Relaxed surfaces of Nb2TeBr3 (P-1)

Miller indices refer to the conventional cell with roughly a = 7.0 Å, b = 12.6 Å, c = 7.7 Å, alpha = 108.3°, beta = 76.8°, gamma = 90.0°. A slab's termination, or an adsorbate's site, needn't be the most stable one. Unless it was free, the lattice is the bulk crystal's, which may come from another functional.

A (001) slab (24 Br, 16 Nb and 8 Te atoms), relaxed in r2SCAN+D4:
48
Lattice="7.0015 0 0 -0.0213 12.5071 0 0 0 26.2276" pbc="T T F"
Te 0.882 0.474 7.422
Te 4.383 0.473 7.421
Br 0.871 6.791 7.637
Br 4.372 6.791 7.637
Br 2.627 3.755 8.046
Br 6.127 3.755 8.046
Br 2.617 9.793 8.176
Br 6.118 9.793 8.177
Nb 2.634 1.162 9.457
Nb 6.132 1.162 9.457
Nb 2.622 7.378 9.523
Nb 6.123 7.378 9.524
Nb 0.875 5.164 9.641
Nb 4.375 5.165 9.641
Nb 0.864 11.394 9.661
Nb 4.364 11.393 9.66
Br 0.88 2.745 10.949
Br 4.381 2.745 10.95
Br 0.87 8.801 11.109
Br 4.371 8.801 11.109
Br 2.625 5.754 11.531
Br 6.126 5.754 11.531
Te 2.615 12.085 11.695
Te 6.115 12.084 11.695
Te 2.633 3.042 14.533
Te 6.134 3.041 14.533
Br 2.622 9.372 14.697
Br 6.123 9.372 14.697
Br 0.876 6.325 15.118
Br 4.377 6.325 15.118
Br 0.867 12.382 15.279
Br 4.367 12.381 15.278
Nb 0.882 3.733 16.567
Nb 4.384 3.733 16.567
Nb 0.872 9.962 16.587
Nb 4.373 9.962 16.586
Nb 2.625 7.748 16.704
Nb 6.126 7.748 16.704
Nb 2.637 1.457 16.771
Nb 6.136 1.457 16.771
Br 2.631 5.333 18.051
Br 6.132 5.333 18.051
Br 2.621 11.372 18.181
Br 6.122 11.371 18.182
Br 0.875 8.336 18.591
Br 4.376 8.335 18.591
Te 0.886 2.145 18.806
Te 4.386 2.146 18.807

A (010) slab (24 Br, 16 Nb and 8 Te atoms, net moment 1.2 μB), relaxed in r2SCAN+D4 with the first 24 atoms held:
48
Lattice="7.0015 0 0 1.7679 7.558 0 0 0 36.1279" pbc="T T F"
Te 2.646 1.909 13.319
Nb 6.081 7.247 13.302
Nb 2.748 7.278 13.29
Te 6.136 1.812 13.353
Br 4.392 5.283 14.285
Br 7.907 5.347 14.291
Br 4.375 0.145 16.237
Br 0.9 0.151 16.233
Br 2.649 3.741 16.905
Br 6.157 3.75 16.897
Nb 4.398 5.718 17.006
Nb 7.91 5.725 16.999
Nb 2.648 5.056 19.129
Nb 6.16 5.064 19.122
Br 4.401 7.032 19.231
Br 7.909 7.041 19.223
Br 0.889 3.073 19.895
Br 4.415 3.079 19.891
Br 2.652 5.434 21.837
Br 6.167 5.498 21.843
Te 6.145 1.315 22.809
Te 2.654 1.412 22.775
Nb 4.477 3.535 22.826
Nb 7.811 3.504 22.837
Br 2.611 0.965 7.075
Br 6.101 0.951 7.064
Br 4.379 5.319 7.826
Br 7.871 5.31 7.842
Nb 2.629 7.169 8.554
Nb 6.126 7.191 8.648
Br 0.848 1.879 9.941
Br 4.366 2.031 9.889
Te 6.102 5.567 11.022
Te 2.609 5.731 10.991
Nb 5.966 0.241 11.074
Nb 2.713 0.256 11.068
Nb 2.825 2.983 25.054
Nb 6.078 2.968 25.06
Te 7.949 5.051 25.137
Te 4.456 5.215 25.106
Br 4.425 1.193 26.239
Br 0.941 1.345 26.187
Nb 4.433 3.591 27.48
Nb 0.928 3.613 27.574
Br 2.687 5.472 28.286
Br 6.18 5.463 28.302
Br 2.689 2.273 29.064
Br 6.18 2.258 29.052
